Relaxed structures from a DFT study of these cases:
- H2 adsorbed on amorphous SiO2 with 4.1 OH per nm², carrying the product of Mo(CO)6 → Mo(CO)5* + CO
- the reaction Mo(CO)5* + H2 → Mo(CO)5(H2) (which leaves the surface) on amorphous SiO2 with 4.1 OH per nm², carrying the product of Mo(CO)6 → Mo(CO)5* + CO
- the reaction Mo(CO)5* + H2 → Mo(CO)4(H2)* + CO on amorphous SiO2 with 4.1 OH per nm², carrying the product of Mo(CO)6 → Mo(CO)5* + CO

They can include metastable forms and reference structures, such as a clean host or a free molecule. Learned potentials proposed many of the starting structures, and made any amorphous part.

A slab (C5H12MoO65Si29), relaxed in r2SCAN+rVV10 with the first 34 atoms held:
112
Lattice="12.0481 0 0 -0.1842 12.0409 0 0 0 27.5" pbc="T T F"
H 6.495 8.504 6
H 1.397 2.37 6.221
H 5.891 4.253 6.189
H 11.44 11.547 6.236
O 0.269 11.59 6.618
O 0.771 2.226 6.933
O 8.161 3.645 7.092
H 10.634 4.226 7.212
Si 6.606 3.958 7.436
Si 6.571 8.685 7.449
Si 0.771 0.764 7.654
O 7.192 10.182 7.744
H 2.94 4.14 7.884
Si 9.444 3.98 8.027
O 5.941 2.668 8.148
O 7.549 7.546 8.092
O 5.076 8.57 8.086
O 2.237 0.405 8.21
O 6.488 5.182 8.481
O 9.145 0.083 8.704
O 11.695 0.874 8.784
O 9.067 5.368 8.81
O 3.884 10.753 8.875
O 9.703 2.679 8.951
Si 7.654 6.183 8.968
Si 7.948 10.878 9
Si 3.326 0.06 9.346
Si 10.2 1.178 9.301
Si 4.285 9.267 9.312
O 8.806 9.659 9.647
O 2.968 8.441 9.835
O 6.863 11.426 10.101
O 5.329 9.28 10.562
O 2.308 11.819 10.685
Si 3.034 4.3 9.326
O 3.04 5.896 9.446
O 4.469 1.163 9.654
Si 5.365 2.509 9.666
O 4.401 3.752 9.989
O 1.826 3.599 10.146
O 7.316 6.412 10.537
Si 2.851 7.017 10.562
O 6.546 2.591 10.788
O 10.36 1.111 10.902
O 1.396 6.766 11.24
Si 9.182 9.46 11.22
O 11.711 3.352 11.481
O 10.65 9.999 11.55
Si 1.278 3.332 11.647
O 4.122 7.033 11.58
O 9.037 3.199 11.708
O 8.99 7.946 11.718
Si 7.105 11.488 11.701
Si 10.46 2.415 11.87
Si 4.953 8.401 11.916
Si 7.632 2.425 11.974
Si 7.644 7.069 11.971
Si 1.974 0.278 12.132
O 7.98 0.848 12.071
O 8.151 10.338 12.105
O 1.836 1.906 12.197
O 0.306 11.765 12.373
O 6.398 7.984 12.498
O 1.695 4.579 12.636
Si 1.168 6.131 12.721
O 5.854 11.315 12.707
O 3.975 9.274 12.855
Si 11.362 10.613 12.866
O 4.391 2.259 12.992
O 7.931 6.029 13.172
O 11.71 6.126 13.337
O 2.729 11.628 13.267
O 10.736 1.927 13.372
O 7.198 2.783 13.492
O 0.123 9.36 13.487
O 1.927 7.228 13.66
O 10.287 11.338 13.881
Si 3.355 10.291 13.954
C 4.42 2.609 14.084
Si 5.978 11.218 14.347
Si 1.139 8.468 14.389
H 7.982 10.23 14.396
Si 10.38 0.823 14.494
O 4.619 6.178 14.511
Si 8.27 6.375 14.735
Si 7.417 1.899 14.85
O 9.723 7.108 14.777
O 7.112 10.147 14.808
O 6.413 0.65 14.924
Si 11.225 6.546 14.852
O 2.276 9.501 14.879
O 4.564 10.729 14.924
O 8.898 1.257 15.02
C 4.671 5.178 15.064
H 6.99 8.185 15.199
O 0.175 7.696 15.448
O 7.159 7.268 15.461
O 8.406 4.972 15.573
O 11.466 0.862 15.685
O 11.16 5.239 15.818
O 1.448 3.648 15.939
H 9.317 4.814 15.881
H 11.846 1.701 15.956
Mo 4.524 3.35 15.971
C 2.618 3.574 15.956
H 7.394 3.755 16.024
H 11.965 4.717 15.953
O 6.914 2.888 16.055
C 4.163 1.511 16.831
O 3.854 0.52 17.306
C 4.663 4.238 17.833
O 4.686 4.76 18.847

A slab (C5H14MoO65Si29), relaxed in r2SCAN+rVV10 with the first 34 atoms held:
114
Lattice="12.0481 0 0 -0.1842 12.0409 0 0 0 27.5" pbc="T T F"
H 6.495 8.504 6
H 1.397 2.37 6.221
H 5.891 4.253 6.189
H 11.44 11.547 6.236
O 0.269 11.59 6.618
O 0.771 2.226 6.933
O 8.161 3.645 7.092
H 10.634 4.226 7.212
Si 6.606 3.958 7.436
Si 6.571 8.685 7.449
Si 0.771 0.764 7.654
O 7.192 10.182 7.744
H 2.94 4.14 7.884
Si 9.444 3.98 8.027
O 5.941 2.668 8.148
O 7.549 7.546 8.092
O 5.076 8.57 8.086
O 2.237 0.405 8.21
O 6.488 5.182 8.481
O 9.145 0.083 8.704
O 11.695 0.874 8.784
O 9.067 5.368 8.81
O 3.884 10.753 8.875
O 9.703 2.679 8.951
Si 7.654 6.183 8.968
Si 7.948 10.878 9
Si 3.326 0.06 9.346
Si 10.2 1.178 9.301
Si 4.285 9.267 9.312
O 8.806 9.659 9.647
O 2.968 8.441 9.835
O 6.863 11.426 10.101
O 5.329 9.28 10.562
O 2.308 11.819 10.685
Si 3.034 4.299 9.326
O 3.037 5.895 9.446
O 4.469 1.164 9.654
Si 5.366 2.509 9.667
O 4.402 3.752 9.99
O 1.826 3.597 10.146
O 7.315 6.411 10.537
Si 2.851 7.017 10.562
O 6.546 2.591 10.789
O 10.36 1.11 10.902
O 1.397 6.768 11.243
Si 9.182 9.458 11.22
O 11.71 3.351 11.48
Si 1.277 3.331 11.646
O 4.124 7.034 11.576
O 10.65 9.995 11.552
O 9.036 3.198 11.71
O 8.99 7.944 11.717
Si 7.105 11.486 11.701
Si 10.46 2.415 11.869
Si 4.954 8.401 11.916
Si 7.632 2.423 11.975
Si 7.644 7.067 11.97
Si 1.971 0.277 12.132
O 7.981 0.846 12.071
O 8.151 10.336 12.105
O 1.835 1.905 12.198
O 0.302 11.766 12.368
O 6.4 7.984 12.497
O 1.694 4.579 12.635
Si 1.169 6.13 12.723
O 5.854 11.312 12.708
O 3.977 9.271 12.86
Si 11.363 10.612 12.866
O 4.4 2.201 12.992
O 7.931 6.027 13.17
O 11.71 6.127 13.336
O 2.721 11.621 13.266
O 10.739 1.926 13.371
O 7.199 2.777 13.495
O 0.128 9.36 13.486
O 1.93 7.223 13.665
O 10.29 11.337 13.884
Si 3.353 10.289 13.956
C 4.42 2.56 14.082
Si 5.977 11.211 14.348
O 4.632 6.105 14.396
Si 1.14 8.466 14.391
H 7.969 10.204 14.39
Si 10.386 0.824 14.495
Si 8.269 6.365 14.735
O 9.719 7.103 14.78
O 7.101 10.129 14.806
O 6.427 0.638 14.928
Si 7.422 1.894 14.853
Si 11.223 6.545 14.851
O 2.277 9.497 14.884
O 4.558 10.736 14.925
O 8.907 1.261 15.025
C 4.67 5.13 14.993
H 6.975 8.165 15.2
O 0.172 7.696 15.448
O 7.152 7.251 15.464
O 8.408 4.96 15.567
O 11.476 0.864 15.683
O 11.16 5.236 15.816
H 11.872 1.702 15.936
C 2.605 3.549 15.929
O 1.435 3.621 15.907
H 11.963 4.709 15.943
H 9.319 4.802 15.874
Mo 4.513 3.332 15.955
H 7.385 3.748 16.028
O 6.907 2.88 16.056
C 4.163 1.507 16.85
H 4.178 8.259 16.843
H 4.784 7.83 16.886
O 3.868 0.521 17.341
C 4.642 4.266 17.796
O 4.659 4.812 18.797

A slab (C5H14MoO65Si29), relaxed in r2SCAN+rVV10 with the first 34 atoms held:
114
Lattice="12.0481 0 0 -0.1842 12.0409 0 0 0 27.5" pbc="T T F"
H 6.495 8.504 6
H 1.397 2.37 6.221
H 5.891 4.253 6.189
H 11.44 11.547 6.236
O 0.269 11.59 6.618
O 0.771 2.226 6.933
O 8.161 3.645 7.092
H 10.634 4.226 7.212
Si 6.606 3.958 7.436
Si 6.571 8.685 7.449
Si 0.771 0.764 7.654
O 7.192 10.182 7.744
H 2.94 4.14 7.884
Si 9.444 3.98 8.027
O 5.941 2.668 8.148
O 7.549 7.546 8.092
O 5.076 8.57 8.086
O 2.237 0.405 8.21
O 6.488 5.182 8.481
O 9.145 0.083 8.704
O 11.695 0.874 8.784
O 9.067 5.368 8.81
O 3.884 10.753 8.875
O 9.703 2.679 8.951
Si 7.654 6.183 8.968
Si 7.948 10.878 9
Si 3.326 0.06 9.346
Si 10.2 1.178 9.301
Si 4.285 9.267 9.312
O 8.806 9.659 9.647
O 2.968 8.441 9.835
O 6.863 11.426 10.101
O 5.329 9.28 10.562
O 2.308 11.819 10.685
Si 3.035 4.299 9.326
O 3.04 5.896 9.446
O 4.469 1.163 9.654
Si 5.366 2.509 9.667
O 4.401 3.751 9.989
O 1.825 3.599 10.145
O 7.314 6.413 10.536
Si 2.851 7.016 10.561
O 6.546 2.591 10.788
O 10.36 1.112 10.902
O 1.395 6.765 11.239
Si 9.182 9.461 11.22
O 11.71 3.352 11.481
Si 1.278 3.332 11.646
O 4.122 7.033 11.58
O 10.649 10 11.552
O 9.035 3.199 11.709
O 8.99 7.946 11.718
Si 7.105 11.488 11.701
Si 10.459 2.417 11.87
Si 4.953 8.401 11.916
Si 7.631 2.425 11.975
Si 7.643 7.07 11.969
Si 1.973 0.278 12.133
O 7.98 0.848 12.072
O 8.151 10.338 12.105
O 1.834 1.905 12.196
O 0.306 11.764 12.376
O 6.397 7.983 12.499
O 1.697 4.579 12.634
Si 1.169 6.13 12.72
O 5.854 11.313 12.706
O 3.973 9.273 12.854
Si 11.36 10.614 12.87
O 4.389 2.266 12.982
O 7.932 6.026 13.166
O 11.712 6.122 13.337
O 2.73 11.628 13.267
O 10.734 1.929 13.373
O 7.196 2.781 13.494
O 0.118 9.36 13.493
O 1.927 7.229 13.657
O 10.285 11.342 13.884
Si 3.354 10.29 13.954
C 4.419 2.609 14.076
Si 5.979 11.214 14.347
Si 1.138 8.467 14.39
H 7.981 10.224 14.399
Si 10.379 0.828 14.497
O 4.57 6.183 14.565
Si 8.275 6.36 14.729
O 9.725 7.099 14.778
O 7.111 10.14 14.808
O 6.415 0.645 14.924
Si 7.413 1.898 14.853
Si 11.228 6.539 14.853
O 2.275 9.501 14.878
O 4.564 10.725 14.924
O 8.898 1.262 15.024
C 4.637 5.174 15.099
H 6.992 8.165 15.202
O 0.177 7.691 15.449
O 7.163 7.249 15.463
O 8.413 4.951 15.552
O 11.466 0.872 15.687
O 11.165 5.233 15.819
H 11.874 1.708 15.927
C 2.594 3.529 15.941
O 1.422 3.589 15.916
H 11.965 4.701 15.946
H 9.318 4.8 15.879
Mo 4.5 3.327 15.973
H 7.377 3.749 16.034
O 6.897 2.883 16.059
C 4.139 1.478 16.81
O 3.821 0.487 17.278
C 4.58 4.174 17.857
H 7.339 6.299 18.019
H 7.414 5.936 18.663
O 4.544 4.662 18.888

A slab (C4H14MoO64Si29), relaxed in r2SCAN+rVV10 with the first 34 atoms held:
112
Lattice="12.0481 0 0 -0.1842 12.0409 0 0 0 27.5" pbc="T T F"
H 6.495 8.504 6
H 1.397 2.37 6.221
H 5.891 4.253 6.189
H 11.44 11.547 6.236
O 0.269 11.59 6.618
O 0.771 2.226 6.933
O 8.161 3.645 7.092
H 10.634 4.226 7.212
Si 6.606 3.958 7.436
Si 6.571 8.685 7.449
Si 0.771 0.764 7.654
O 7.192 10.182 7.744
H 2.94 4.14 7.884
Si 9.444 3.98 8.027
O 5.941 2.668 8.148
O 7.549 7.546 8.092
O 5.076 8.57 8.086
O 2.237 0.405 8.21
O 6.488 5.182 8.481
O 9.145 0.083 8.704
O 11.695 0.874 8.784
O 9.067 5.368 8.81
O 3.884 10.753 8.875
O 9.703 2.679 8.951
Si 7.654 6.183 8.968
Si 7.948 10.878 9
Si 3.326 0.06 9.346
Si 10.2 1.178 9.301
Si 4.285 9.267 9.312
O 8.806 9.659 9.647
O 2.968 8.441 9.835
O 6.863 11.426 10.101
O 5.329 9.28 10.562
O 2.308 11.819 10.685
Si 3.026 4.303 9.33
O 3.026 5.899 9.45
O 4.469 1.163 9.659
Si 5.363 2.512 9.664
O 4.396 3.751 9.982
O 1.824 3.611 10.169
O 7.321 6.422 10.533
Si 2.853 7.018 10.571
O 6.538 2.594 10.791
O 10.348 1.094 10.903
Si 9.195 9.475 11.219
O 1.41 6.772 11.273
O 11.74 3.275 11.526
O 10.661 10.036 11.534
O 4.136 7.033 11.574
O 9.043 3.182 11.741
Si 1.307 3.323 11.679
O 9.006 7.958 11.716
Si 7.102 11.485 11.703
Si 10.459 2.376 11.899
Si 4.966 8.397 11.913
Si 7.622 2.426 11.981
Si 7.662 7.075 11.962
Si 2.015 0.289 12.142
O 7.969 0.849 12.068
O 8.159 10.344 12.107
O 1.964 1.925 12.222
O 0.33 11.819 12.4
O 6.412 7.98 12.499
O 1.668 4.58 12.67
O 5.855 11.311 12.716
Si 1.169 6.135 12.754
Si 11.392 10.634 12.848
O 3.988 9.245 12.871
O 4.651 4.493 13.116
O 7.958 6.014 13.142
O 2.779 11.605 13.238
O 10.71 1.878 13.402
O 11.706 6.167 13.357
O 0.179 9.374 13.423
O 7.136 2.773 13.485
O 1.943 7.22 13.7
O 10.328 11.318 13.9
Si 3.373 10.277 13.959
C 4.707 4.213 14.226
Si 1.149 8.485 14.381
H 8 10.307 14.412
Si 5.963 11.242 14.364
Si 10.312 0.794 14.528
Si 8.278 6.354 14.706
Si 7.343 1.89 14.846
O 9.697 7.143 14.768
O 7.139 10.224 14.839
O 6.276 0.698 14.925
Si 11.212 6.604 14.865
O 2.276 9.518 14.887
O 4.577 10.681 14.943
O 8.793 1.165 14.966
H 6.968 8.132 15.182
O 7.102 7.2 15.406
O 0.142 7.777 15.44
O 8.456 4.958 15.545
O 2.807 1.286 15.581
H 0.109 0.84 15.826
C 3.579 2.128 15.77
O 11.206 0.975 15.856
H 9.369 4.831 15.869
O 11.153 5.321 15.862
H 7.495 3.729 16.017
O 6.957 2.897 16.076
Mo 4.669 3.7 16.202
H -0.05 4.968 16.177
C 2.953 4.538 16.303
O 1.876 4.998 16.317
H 5.645 5.438 16.348
H 5.624 5.179 17.1
C 4.511 3.128 18.165
O 4.338 2.799 19.246

A slab (C5H14MoO65Si29), relaxed in r2SCAN+rVV10 with the first 34 atoms held:
114
Lattice="12.0481 0 0 -0.1842 12.0409 0 0 0 27.5" pbc="T T F"
H 6.495 8.504 6
H 1.397 2.37 6.221
H 5.891 4.253 6.189
H 11.44 11.547 6.236
O 0.269 11.59 6.618
O 0.771 2.226 6.933
O 8.161 3.645 7.092
H 10.634 4.226 7.212
Si 6.606 3.958 7.436
Si 6.571 8.685 7.449
Si 0.771 0.764 7.654
O 7.192 10.182 7.744
H 2.94 4.14 7.884
Si 9.444 3.98 8.027
O 5.941 2.668 8.148
O 7.549 7.546 8.092
O 5.076 8.57 8.086
O 2.237 0.405 8.21
O 6.488 5.182 8.481
O 9.145 0.083 8.704
O 11.695 0.874 8.784
O 9.067 5.368 8.81
O 3.884 10.753 8.875
O 9.703 2.679 8.951
Si 7.654 6.183 8.968
Si 7.948 10.878 9
Si 3.326 0.06 9.346
Si 10.2 1.178 9.301
Si 4.285 9.267 9.312
O 8.806 9.659 9.647
O 2.968 8.441 9.835
O 6.863 11.426 10.101
O 5.329 9.28 10.562
O 2.308 11.819 10.685
Si 3.022 4.299 9.331
O 3.014 5.895 9.449
O 4.469 1.165 9.66
Si 5.363 2.514 9.664
O 4.394 3.752 9.987
O 1.822 3.597 10.166
O 7.324 6.419 10.533
Si 2.853 7.018 10.569
O 6.539 2.602 10.791
O 10.348 1.095 10.903
Si 9.196 9.474 11.218
O 1.412 6.773 11.279
O 11.743 3.273 11.54
O 10.666 10.028 11.533
O 4.141 7.029 11.561
Si 1.311 3.314 11.68
O 9.007 7.958 11.715
Si 7.102 11.485 11.704
O 9.044 3.179 11.754
Si 10.46 2.371 11.906
Si 4.97 8.39 11.911
Si 7.617 2.431 11.986
Si 7.666 7.07 11.963
Si 2.016 0.281 12.144
O 7.959 0.853 12.072
O 8.166 10.351 12.106
O 1.964 1.916 12.227
O 0.334 11.805 12.406
O 6.417 7.978 12.495
O 1.693 4.573 12.663
O 5.855 11.302 12.715
Si 1.183 6.126 12.756
Si 11.396 10.619 12.85
O 3.988 9.235 12.87
O 7.971 6.009 13.139
O 2.783 11.597 13.239
O 10.714 1.862 13.405
O 4.803 4.892 13.434
O 11.723 6.143 13.366
O 0.18 9.358 13.426
O 7.119 2.784 13.487
O 1.955 7.208 13.706
O 10.332 11.302 13.902
Si 3.378 10.267 13.958
Si 1.156 8.473 14.383
H 8.008 10.324 14.409
Si 5.963 11.244 14.363
Si 10.301 0.778 14.527
C 4.814 4.46 14.494
Si 8.28 6.357 14.705
Si 7.335 1.892 14.842
O 9.713 7.125 14.768
O 7.15 10.243 14.843
O 6.258 0.708 14.909
O 8.779 1.152 14.945
Si 11.224 6.584 14.873
O 2.279 9.512 14.886
O 4.581 10.675 14.942
H 7.005 8.166 15.182
O 7.115 7.226 15.381
O 0.156 7.759 15.445
O 8.445 4.96 15.548
O 2.878 1.259 15.583
C 3.665 2.071 15.795
H 0.06 0.735 15.876
O 11.175 0.958 15.869
H 9.35 4.836 15.891
O 11.169 5.306 15.873
H 7.496 3.726 16.03
O 6.979 2.88 16.094
H -0.047 4.968 16.233
Mo 4.727 3.694 16.395
C 2.959 4.44 16.543
O 1.872 4.863 16.573
C 5.408 5.429 17.28
H 6.424 0.095 17.787
O 5.617 6.382 17.873
H 5.678 11.715 18.031
C 4.614 2.908 18.289
O 4.489 2.489 19.344

A slab (C5H14MoO65Si29), relaxed in r2SCAN+rVV10 with the first 34 atoms held:
114
Lattice="12.0481 0 0 -0.1842 12.0409 0 0 0 27.5" pbc="T T F"
H 6.495 8.504 6
H 1.397 2.37 6.221
H 5.891 4.253 6.189
H 11.44 11.547 6.236
O 0.269 11.59 6.618
O 0.771 2.226 6.933
O 8.161 3.645 7.092
H 10.634 4.226 7.212
Si 6.606 3.958 7.436
Si 6.571 8.685 7.449
Si 0.771 0.764 7.654
O 7.192 10.182 7.744
H 2.94 4.14 7.884
Si 9.444 3.98 8.027
O 5.941 2.668 8.148
O 7.549 7.546 8.092
O 5.076 8.57 8.086
O 2.237 0.405 8.21
O 6.488 5.182 8.481
O 9.145 0.083 8.704
O 11.695 0.874 8.784
O 9.067 5.368 8.81
O 3.884 10.753 8.875
O 9.703 2.679 8.951
Si 7.654 6.183 8.968
Si 7.948 10.878 9
Si 3.326 0.06 9.346
Si 10.2 1.178 9.301
Si 4.285 9.267 9.312
O 8.806 9.659 9.647
O 2.968 8.441 9.835
O 6.863 11.426 10.101
O 5.329 9.28 10.562
O 2.308 11.819 10.685
Si 3.027 4.298 9.328
O 3.023 5.894 9.453
O 4.468 1.165 9.658
Si 5.364 2.512 9.665
O 4.399 3.755 9.985
O 1.823 3.588 10.149
O 7.32 6.414 10.54
Si 2.849 7.018 10.568
O 6.555 2.602 10.774
O 10.363 1.101 10.902
Si 9.185 9.465 11.22
O 1.401 6.771 11.263
O 11.721 3.329 11.515
O 10.657 10.001 11.542
O 4.128 7.032 11.577
O 9.054 3.191 11.716
Si 1.29 3.324 11.656
O 8.991 7.953 11.719
Si 7.105 11.492 11.7
Si 10.467 2.391 11.889
Si 4.953 8.403 11.915
Si 7.636 2.436 11.963
Si 7.644 7.078 11.973
Si 1.989 0.276 12.136
O 7.971 0.856 12.067
O 8.162 10.352 12.107
O 1.852 1.899 12.205
O 0.326 11.755 12.392
O 6.402 8.001 12.495
O 1.715 4.574 12.636
Si 1.186 6.121 12.742
O 5.852 11.317 12.704
O 3.966 9.274 12.847
Si 11.377 10.595 12.86
O 4.358 2.54 12.973
O 7.923 6.052 13.187
O 2.753 11.64 13.274
O 10.729 1.877 13.387
O 11.735 6.109 13.368
O 7.187 2.812 13.47
O 0.141 9.338 13.468
O 1.952 7.217 13.678
O 10.323 11.311 13.903
Si 3.366 10.29 13.955
C 4.433 2.867 14.07
Si 5.967 11.262 14.349
Si 1.156 8.46 14.39
H 8.001 10.324 14.385
Si 10.325 0.796 14.514
O 4.665 6.386 14.548
Si 8.281 6.427 14.741
O 9.739 7.151 14.745
Si 7.374 1.923 14.828
O 7.147 10.252 14.831
O 6.31 0.722 14.891
Si 11.227 6.561 14.867
O 2.273 9.516 14.879
O 4.577 10.709 14.928
O 8.821 1.203 14.965
C 4.788 5.387 15.095
H 7.042 8.271 15.2
O 7.2 7.355 15.468
O 0.188 7.708 15.457
O 8.407 5.036 15.598
O 11.226 0.968 15.84
H 0.015 0.51 15.928
H 9.321 4.88 15.908
O 11.101 5.285 15.862
O 6.946 2.937 16.036
Mo 4.612 3.549 15.97
H 7.451 3.794 15.99
C 2.739 3.971 15.981
O 1.599 4.217 15.967
H 11.895 4.764 16.047
C 4.036 1.72 16.706
O 3.558 0.742 17.06
H 7.421 11.838 17.627
H 7.233 0.385 17.886
C 4.858 4.352 17.863
O 4.951 4.828 18.895

A slab (C5H12MoO65Si29), relaxed in r2SCAN+rVV10 with the first 34 atoms held:
112
Lattice="12.0481 0 0 -0.1842 12.0409 0 0 0 27.5" pbc="T T F"
H 6.495 8.504 6
H 1.397 2.37 6.221
H 5.891 4.253 6.189
H 11.44 11.547 6.236
O 0.269 11.59 6.618
O 0.771 2.226 6.933
O 8.161 3.645 7.092
H 10.634 4.226 7.212
Si 6.606 3.958 7.436
Si 6.571 8.685 7.449
Si 0.771 0.764 7.654
O 7.192 10.182 7.744
H 2.94 4.14 7.884
Si 9.444 3.98 8.027
O 5.941 2.668 8.148
O 7.549 7.546 8.092
O 5.076 8.57 8.086
O 2.237 0.405 8.21
O 6.488 5.182 8.481
O 9.145 0.083 8.704
O 11.695 0.874 8.784
O 9.067 5.368 8.81
O 3.884 10.753 8.875
O 9.703 2.679 8.951
Si 7.654 6.183 8.968
Si 7.948 10.878 9
Si 3.326 0.06 9.346
Si 10.2 1.178 9.301
Si 4.285 9.267 9.312
O 8.806 9.659 9.647
O 2.968 8.441 9.835
O 6.863 11.426 10.101
O 5.329 9.28 10.562
O 2.308 11.819 10.685
Si 3.022 4.298 9.33
O 3.013 5.895 9.448
O 4.469 1.165 9.659
Si 5.363 2.514 9.664
O 4.393 3.752 9.987
O 1.821 3.597 10.166
O 7.324 6.418 10.533
Si 2.852 7.017 10.567
O 6.539 2.6 10.791
O 10.349 1.097 10.903
Si 9.195 9.473 11.218
O 1.412 6.773 11.278
O 11.742 3.276 11.541
O 10.664 10.029 11.532
O 4.141 7.028 11.559
Si 1.311 3.315 11.679
O 9.008 7.957 11.715
Si 7.102 11.485 11.704
O 9.042 3.179 11.76
Si 10.46 2.372 11.908
Si 4.972 8.388 11.91
Si 7.616 2.428 11.988
Si 7.668 7.068 11.963
Si 2.016 0.28 12.144
O 7.965 0.851 12.068
O 8.163 10.347 12.106
O 1.963 1.916 12.225
O 0.334 11.804 12.406
O 6.417 7.975 12.495
O 1.697 4.573 12.662
O 5.856 11.31 12.718
Si 1.185 6.125 12.755
Si 11.395 10.618 12.85
O 3.992 9.234 12.87
O 7.976 6.007 13.138
O 2.785 11.596 13.237
O 10.719 1.861 13.405
O 11.725 6.141 13.368
O 0.179 9.355 13.424
O 7.109 2.772 13.488
O 4.848 4.985 13.489
O 1.956 7.209 13.705
O 10.332 11.302 13.902
Si 3.379 10.266 13.957
Si 1.156 8.473 14.382
H 8.001 10.309 14.396
Si 5.963 11.242 14.366
Si 10.303 0.778 14.526
C 4.843 4.525 14.536
Si 8.285 6.349 14.705
Si 7.335 1.887 14.846
O 9.716 7.12 14.771
O 7.147 10.234 14.839
O 6.262 0.698 14.93
O 8.781 1.151 14.941
Si 11.229 6.582 14.875
O 2.278 9.513 14.884
O 4.579 10.674 14.943
H 7 8.149 15.185
O 7.118 7.211 15.387
O 0.159 7.759 15.446
O 2.846 1.333 15.512
O 8.456 4.949 15.542
C 3.65 2.12 15.757
H 0.068 0.766 15.865
O 11.176 0.958 15.868
H 9.359 4.828 15.889
O 11.181 5.305 15.877
H 7.503 3.724 16.027
O 6.983 2.881 16.095
H -0.036 4.982 16.251
Mo 4.739 3.702 16.41
C 2.976 4.458 16.582
O 1.893 4.888 16.628
C 5.452 5.402 17.339
O 5.688 6.338 17.947
C 4.633 2.845 18.275
O 4.52 2.378 19.31

A slab (C5H12MoO65Si29), relaxed in r2SCAN+rVV10 with the first 34 atoms held:
112
Lattice="12.0481 0 0 -0.1842 12.0409 0 0 0 27.5" pbc="T T F"
H 6.495 8.504 6
H 1.397 2.37 6.221
H 5.891 4.253 6.189
H 11.44 11.547 6.236
O 0.269 11.59 6.618
O 0.771 2.226 6.933
O 8.161 3.645 7.092
H 10.634 4.226 7.212
Si 6.606 3.958 7.436
Si 6.571 8.685 7.449
Si 0.771 0.764 7.654
O 7.192 10.182 7.744
H 2.94 4.14 7.884
Si 9.444 3.98 8.027
O 5.941 2.668 8.148
O 7.549 7.546 8.092
O 5.076 8.57 8.086
O 2.237 0.405 8.21
O 6.488 5.182 8.481
O 9.145 0.083 8.704
O 11.695 0.874 8.784
O 9.067 5.368 8.81
O 3.884 10.753 8.875
O 9.703 2.679 8.951
Si 7.654 6.183 8.968
Si 7.948 10.878 9
Si 3.326 0.06 9.346
Si 10.2 1.178 9.301
Si 4.285 9.267 9.312
O 8.806 9.659 9.647
O 2.968 8.441 9.835
O 6.863 11.426 10.101
O 5.329 9.28 10.562
O 2.308 11.819 10.685
Si 3.034 4.299 9.326
O 3.039 5.896 9.446
O 4.469 1.164 9.654
Si 5.365 2.509 9.666
O 4.401 3.752 9.989
O 1.826 3.598 10.146
O 7.316 6.412 10.537
Si 2.85 7.016 10.561
O 6.547 2.591 10.787
O 10.36 1.111 10.902
O 1.395 6.766 11.239
Si 9.182 9.46 11.22
O 11.711 3.352 11.481
Si 1.278 3.332 11.646
O 4.122 7.033 11.58
O 10.65 9.999 11.552
O 9.037 3.2 11.707
O 8.99 7.946 11.718
Si 7.105 11.488 11.701
Si 10.46 2.416 11.869
Si 4.953 8.401 11.916
Si 7.632 2.426 11.973
Si 7.644 7.069 11.971
Si 1.974 0.278 12.133
O 7.98 0.848 12.071
O 8.152 10.339 12.104
O 1.835 1.905 12.197
O 0.307 11.764 12.376
O 6.398 7.984 12.498
O 1.696 4.579 12.635
Si 1.168 6.13 12.72
O 5.854 11.314 12.706
O 3.974 9.273 12.854
Si 11.361 10.613 12.869
O 4.39 2.271 12.982
O 7.931 6.03 13.172
O 11.711 6.124 13.337
O 2.731 11.628 13.267
O 10.733 1.928 13.373
O 7.198 2.784 13.491
O 0.119 9.359 13.492
O 1.927 7.228 13.658
O 10.285 11.34 13.883
Si 3.355 10.29 13.954
C 4.419 2.618 14.075
Si 5.978 11.218 14.347
Si 1.139 8.467 14.39
H 7.986 10.238 14.407
Si 10.377 0.826 14.496
O 4.58 6.191 14.54
Si 8.27 6.375 14.735
Si 7.413 1.9 14.85
O 9.724 7.106 14.778
O 7.114 10.15 14.81
O 6.409 0.651 14.922
Si 11.225 6.543 14.852
O 2.276 9.501 14.878
O 4.565 10.725 14.924
O 8.895 1.258 15.02
C 4.648 5.186 15.08
H 6.994 8.187 15.198
O 0.177 7.692 15.449
O 7.16 7.269 15.46
O 8.404 4.971 15.572
O 11.462 0.869 15.687
O 11.159 5.235 15.817
H 11.86 1.706 15.939
O 1.434 3.622 15.927
C 2.605 3.558 15.946
H 11.962 4.708 15.948
H 9.314 4.812 15.881
Mo 4.511 3.345 15.968
H 7.384 3.756 16.024
O 6.904 2.89 16.053
C 4.142 1.503 16.814
O 3.818 0.514 17.281
C 4.634 4.216 17.839
O 4.642 4.726 18.859
